Relaxed structures from a DFT study of these cases:
- O in place of one Al atom in the top plane of the Al-terminated Al3Ti(110) surface
- O in place of one Al atom 1.1 Å below the Al-terminated Al3Ti(110) surface
- O in place of one Al atom 4.0 Å below the Al-terminated Al3Ti(110) surface
- O in place of one Al atom 5.4 Å below the Al-terminated Al3Ti(110) surface

They can include metastable forms, forms that only their symmetry keeps from distorting, and reference structures, such as a clean host or a free molecule. Many lattices were held, and may come from another functional. Learned potentials proposed many of the starting structures, and made any amorphous part.

A slab (41 Al, 1 O and 12 Ti atoms), relaxed in rev-vdW-DF2 with the first 18 atoms held:
54
Lattice="9.1961 0 0 -4.0263 7.6053 0 0 0 24.3" pbc="T T F"
Al 4.598 0 5.5
Al 6.992 1.268 5.5
Al 0.191 2.535 5.5
Al 2.585 3.803 5.5
Al 4.979 5.07 5.5
Al -1.823 6.338 5.5
Ti 0 0 6.854
Al 2.394 1.268 6.854
Ti 4.789 2.535 6.854
Al -2.013 3.803 6.854
Ti 0.381 5.07 6.854
Al 2.776 6.338 6.854
Al 4.598 0 8.209
Al 6.992 1.268 8.209
Al 0.191 2.535 8.209
Al 2.585 3.803 8.209
Al 4.979 5.07 8.209
Al -1.823 6.338 8.209
Al 9.189 0.01 9.564
Ti 2.39 1.268 9.623
Al 4.795 2.53 9.57
Al 0.378 5.068 9.565
Ti 2.774 6.34 9.62
Ti -2.012 3.8 9.652
Al 4.594 0.001 10.92
Al 0.187 2.539 10.943
Al 2.587 3.799 10.921
Al 4.988 5.065 10.926
Al -1.828 6.338 10.93
Al 6.991 1.274 10.984
Ti 9.189 0.002 12.26
Al 2.388 1.273 12.304
Ti 4.788 2.522 12.278
Ti 0.387 5.07 12.258
Al 2.774 6.341 12.292
Al 7.188 3.784 12.39
Al 0.207 2.535 13.644
Al 2.591 3.79 13.629
Al 4.954 5.076 13.606
Al -1.841 6.363 13.627
Al 0.568 7.595 13.596
Al 6.974 1.238 13.773
Ti 2.388 1.288 15.023
Ti 2.771 6.316 14.975
Al 4.753 2.604 15.132
Al 0.399 5.156 15.086
Al 5.183 7.568 15.088
Ti -1.928 3.748 15.317
Al 4.688 0.089 16.228
Al 2.589 3.896 16.283
Al 4.959 5.145 16.297
Al -1.778 6.413 16.293
Al 0.402 2.362 16.412
O -1.235 2.9 16.763

A slab (41 Al, 1 O and 12 Ti atoms), relaxed in rev-vdW-DF2 with the first 18 atoms held:
54
Lattice="9.1961 0 0 -4.0263 7.6053 0 0 0 24.3" pbc="T T F"
Al 4.598 0 5.5
Al 6.992 1.268 5.5
Al 0.191 2.535 5.5
Al 2.585 3.803 5.5
Al 4.979 5.07 5.5
Al -1.823 6.338 5.5
Ti 0 0 6.854
Al 2.394 1.268 6.854
Ti 4.789 2.535 6.854
Al -2.013 3.803 6.854
Ti 0.381 5.07 6.854
Al 2.776 6.338 6.854
Al 4.598 0 8.209
Al 6.992 1.268 8.209
Al 0.191 2.535 8.209
Al 2.585 3.803 8.209
Al 4.979 5.07 8.209
Al -1.823 6.338 8.209
Ti 2.393 1.267 9.639
Al 4.789 2.535 9.563
Ti -2.009 3.805 9.645
Al 0.38 5.069 9.552
Ti 2.772 6.336 9.628
Al 5.168 7.604 9.576
Al 4.595 0 10.926
Al 6.991 1.272 10.932
Al 0.192 2.534 10.942
Al 2.584 3.8 10.926
Al 4.982 5.067 10.932
Al -1.823 6.339 10.942
Ti 0.392 5.076 12.247
Ti 0.001 0 12.292
Al 2.382 1.261 12.34
Ti 4.781 2.531 12.27
Al -2.001 3.809 12.348
Al 2.771 6.336 12.308
Al 4.603 0.033 13.606
Al 6.992 1.284 13.629
Al 2.616 3.787 13.606
Al 4.993 5.061 13.629
Al 0.181 2.577 13.663
Al -1.794 6.307 13.663
Ti 2.769 6.334 15.017
Ti 2.348 1.242 15.07
Ti 7.116 3.767 15.071
Al 4.737 2.506 15.174
Al 5.155 7.598 15.193
Al 6.885 1.252 16.279
Al 0.08 2.481 16.312
Al 2.287 3.969 16.296
Al 4.906 4.987 16.279
O 1.498 5.661 16.332
Al -1.93 6.277 16.312
Al 0.542 7.265 16.296

A slab (41 Al, 1 O and 12 Ti atoms), relaxed in rev-vdW-DF2 with the first 18 atoms held:
54
Lattice="9.1961 0 0 -4.0263 7.6053 0 0 0 24.3" pbc="T T F"
Al 4.598 0 5.5
Al 6.992 1.268 5.5
Al 0.191 2.535 5.5
Al 2.585 3.803 5.5
Al 4.979 5.07 5.5
Al -1.823 6.338 5.5
Ti 0 0 6.854
Al 2.394 1.268 6.854
Ti 4.789 2.535 6.854
Al -2.013 3.803 6.854
Ti 0.381 5.07 6.854
Al 2.776 6.338 6.854
Al 4.598 0 8.209
Al 6.992 1.268 8.209
Al 0.191 2.535 8.209
Al 2.585 3.803 8.209
Al 4.979 5.07 8.209
Al -1.823 6.338 8.209
Al -0.003 0.009 9.569
Ti 2.395 1.268 9.622
Al 4.788 2.533 9.558
Ti 7.181 3.799 9.629
Al 0.385 5.063 9.573
Ti 2.777 6.338 9.632
Al 6.995 1.266 10.929
Al 2.586 3.803 10.922
Al 4.974 5.08 10.936
Al -1.821 6.342 10.919
Al 0.578 7.597 10.94
Al 0.196 2.538 10.991
Ti 4.792 2.536 12.243
Ti -0.007 0.02 12.281
Al 2.399 1.262 12.298
Al -2.009 3.808 12.308
Ti 0.393 5.067 12.289
Al 2.776 6.339 12.332
Al 6.992 1.276 13.608
Al 2.602 3.757 13.581
Al -1.859 6.362 13.595
Al 4.963 5.1 13.65
Al 0.577 7.582 13.666
Al 0.188 2.544 13.834
Ti 2.406 1.281 14.987
Al 4.799 2.581 15.044
Ti 7.132 3.822 14.991
Al 0.232 5.103 15.085
Ti 2.746 6.311 15.109
Al 9.17 0.014 15.187
Al 6.98 1.295 16.252
Al 5.03 5.004 16.314
O 1.595 5.151 16.285
Al -1.853 6.375 16.271
Al 4.497 0.25 16.353
Al 2.639 3.662 16.392

A slab (41 Al, 1 O and 12 Ti atoms), relaxed in rev-vdW-DF2 with the first 18 atoms held:
54
Lattice="9.1961 0 0 -4.0263 7.6053 0 0 0 24.3" pbc="T T F"
Al 4.598 0 5.5
Al 6.992 1.268 5.5
Al 0.191 2.535 5.5
Al 2.585 3.803 5.5
Al 4.979 5.07 5.5
Al -1.823 6.338 5.5
Ti 0 0 6.854
Al 2.394 1.268 6.854
Ti 4.789 2.535 6.854
Al -2.013 3.803 6.854
Ti 0.381 5.07 6.854
Al 2.776 6.338 6.854
Al 4.598 0 8.209
Al 6.992 1.268 8.209
Al 0.191 2.535 8.209
Al 2.585 3.803 8.209
Al 4.979 5.07 8.209
Al -1.823 6.338 8.209
Ti 2.391 1.264 9.629
Al 4.794 2.536 9.579
Ti -2.007 3.806 9.649
Al 0.398 5.079 9.565
Ti 2.777 6.339 9.631
Al 5.157 7.598 9.575
Al 0.193 2.536 10.929
Al 2.588 3.8 10.911
Al -1.822 6.34 10.93
Al 0.573 7.605 10.92
Al 7.008 1.228 10.954
Al 4.955 5.106 10.956
Ti 0.04 0.019 12.262
Al 2.419 1.287 12.299
Ti 4.805 2.552 12.293
Al -2.007 3.802 12.341
Ti 0.4 5.073 12.274
Al 4.652 0.097 13.64
Al 0.226 2.535 13.636
Al 2.686 3.817 13.638
Al -1.787 6.367 13.637
Al 7.055 1.273 13.65
Al 5.033 5.118 13.655
O 1.592 5.651 13.688
Ti 2.449 1.307 15.018
Al 0.027 0.015 15.11
Ti -1.951 3.835 15.069
Ti 2.805 6.349 15.131
Al 4.859 2.576 15.2
Al 0.422 5.095 15.41
Al 4.627 0.06 16.324
Al 7.038 1.316 16.308
Al 0.256 2.536 16.306
Al 2.655 3.788 16.337
Al 5.044 5.08 16.313
Al -1.793 6.397 16.306

A slab (41 Al, 1 O and 12 Ti atoms), relaxed in rev-vdW-DF2 with the first 18 atoms held:
54
Lattice="9.1961 0 0 -4.0263 7.6053 0 0 0 24.3" pbc="T T F"
Al 4.598 0 5.5
Al 6.992 1.268 5.5
Al 0.191 2.535 5.5
Al 2.585 3.803 5.5
Al 4.979 5.07 5.5
Al -1.823 6.338 5.5
Ti 0 0 6.854
Al 2.394 1.268 6.854
Ti 4.789 2.535 6.854
Al -2.013 3.803 6.854
Ti 0.381 5.07 6.854
Al 2.776 6.338 6.854
Al 4.598 0 8.209
Al 6.992 1.268 8.209
Al 0.191 2.535 8.209
Al 2.585 3.803 8.209
Al 4.979 5.07 8.209
Al -1.823 6.338 8.209
Ti 2.389 1.267 9.629
Al 4.791 2.54 9.578
Ti -2.006 3.805 9.648
Al 0.399 5.078 9.566
Ti 2.779 6.338 9.632
Al 5.157 7.6 9.574
Al 4.596 0.005 10.908
Al 0.194 2.534 10.93
Al 2.585 3.806 10.927
Al -1.82 6.338 10.929
Al 7.009 1.227 10.955
Al 4.956 5.104 10.953
Ti 0.035 0.02 12.261
Al 2.425 1.268 12.298
Ti 4.815 2.53 12.292
Al -2.012 3.806 12.341
Ti 0.39 5.087 12.276
Al 4.663 0.071 13.641
Al 0.236 2.548 13.635
Al 2.704 3.763 13.644
Al 5.008 5.114 13.647
Al -1.815 6.363 13.637
Al 7.064 1.285 13.656
O 1.505 5.787 13.699
Ti 2.458 1.28 15.02
Al 0.025 0.008 15.108
Ti -1.954 3.833 15.068
Ti 2.797 6.356 15.132
Al 4.861 2.566 15.203
Al 0.425 5.086 15.401
Al 4.623 0.066 16.349
Al 7.035 1.312 16.316
Al 0.253 2.518 16.304
Al 2.644 3.792 16.319
Al 5.042 5.079 16.305
Al -1.783 6.384 16.306

A slab (41 Al, 1 O and 12 Ti atoms), relaxed in rev-vdW-DF2 with the first 18 atoms held:
54
Lattice="9.1961 0 0 -4.0263 7.6053 0 0 0 24.3" pbc="T T F"
Al 4.598 0 5.5
Al 6.992 1.268 5.5
Al 0.191 2.535 5.5
Al 2.585 3.803 5.5
Al 4.979 5.07 5.5
Al -1.823 6.338 5.5
Ti 0 0 6.854
Al 2.394 1.268 6.854
Ti 4.789 2.535 6.854
Al -2.013 3.803 6.854
Ti 0.381 5.07 6.854
Al 2.776 6.338 6.854
Al 4.598 0 8.209
Al 6.992 1.268 8.209
Al 0.191 2.535 8.209
Al 2.585 3.803 8.209
Al 4.979 5.07 8.209
Al -1.823 6.338 8.209
Al -0.01 0.054 9.576
Ti 2.427 1.255 9.598
Al 4.823 2.522 9.556
Ti -2.008 3.815 9.608
Al 0.388 5.052 9.557
Ti 2.773 6.32 9.653
Al 4.669 0.05 10.911
Al 7.136 1.341 10.936
Al 2.532 3.71 10.911
Al 4.952 5.061 10.939
Al -1.836 6.347 10.899
Al 2.481 1.149 12.302
Ti 4.827 2.538 12.267
Al -1.998 3.826 12.297
Ti 0.378 5.186 12.259
Al 2.82 6.382 12.33
Ti -3.99 7.558 12.289
O 1.33 3.521 12.442
Al 0.225 2.413 13.523
Al 7.036 1.282 13.607
Al 5.031 5.087 13.629
Al 4.651 0.034 13.677
Al 2.747 3.754 13.733
Al -1.793 6.346 13.674
Ti -1.943 3.806 15.007
Ti 2.839 6.339 15.042
Ti 2.461 1.259 15.053
Al 4.868 2.512 15.207
Al 0.423 5.128 15.22
Al -3.953 7.573 15.211
Al 0.271 2.561 16.195
Al 4.665 0.01 16.324
Al 7.08 1.269 16.26
Al 2.62 3.804 16.333
Al 5.04 5.042 16.28
Al -1.766 6.331 16.324

A slab (41 Al, 1 O and 12 Ti atoms), relaxed in rev-vdW-DF2 with the first 18 atoms held:
54
Lattice="9.1961 0 0 -4.0263 7.6053 0 0 0 24.3" pbc="T T F"
Al 4.598 0 5.5
Al 6.992 1.268 5.5
Al 0.191 2.535 5.5
Al 2.585 3.803 5.5
Al 4.979 5.07 5.5
Al -1.823 6.338 5.5
Ti 0 0 6.854
Al 2.394 1.268 6.854
Ti 4.789 2.535 6.854
Al -2.013 3.803 6.854
Ti 0.381 5.07 6.854
Al 2.776 6.338 6.854
Al 4.598 0 8.209
Al 6.992 1.268 8.209
Al 0.191 2.535 8.209
Al 2.585 3.803 8.209
Al 4.979 5.07 8.209
Al -1.823 6.338 8.209
O 1.54 2.846 9.533
Al 4.82 2.499 9.567
Ti 7.148 3.8 9.601
Al 0.311 5.148 9.59
Ti 2.762 6.303 9.641
Al 5.154 7.557 9.581
Ti 2.456 1.147 9.674
Al 7.108 1.288 10.927
Al 4.924 5 10.922
Al 2.438 3.758 11.004
Al -1.858 6.268 10.983
Al 0.636 7.587 10.977
Ti 4.745 2.49 12.249
Al 7.184 3.735 12.297
Ti 0.357 5.08 12.318
Al 2.755 6.321 12.345
Ti 5.154 7.529 12.291
Al 2.38 1.185 12.356
Al 0.173 2.485 13.472
Al 6.991 1.224 13.633
Al 4.948 4.996 13.632
Al 2.531 3.751 13.66
Al -1.846 6.277 13.67
Al 0.553 7.574 13.673
Ti 7.161 3.755 15.022
Ti 2.373 1.212 15.056
Ti 2.753 6.289 15.054
Al 4.769 2.482 15.176
Al 0.355 5.036 15.203
Al 5.15 7.544 15.199
Al 0.169 2.488 16.196
Al 6.973 1.231 16.286
Al 2.564 3.746 16.305
Al 4.961 5.011 16.288
Al -1.845 6.285 16.316
Al 0.553 7.564 16.318
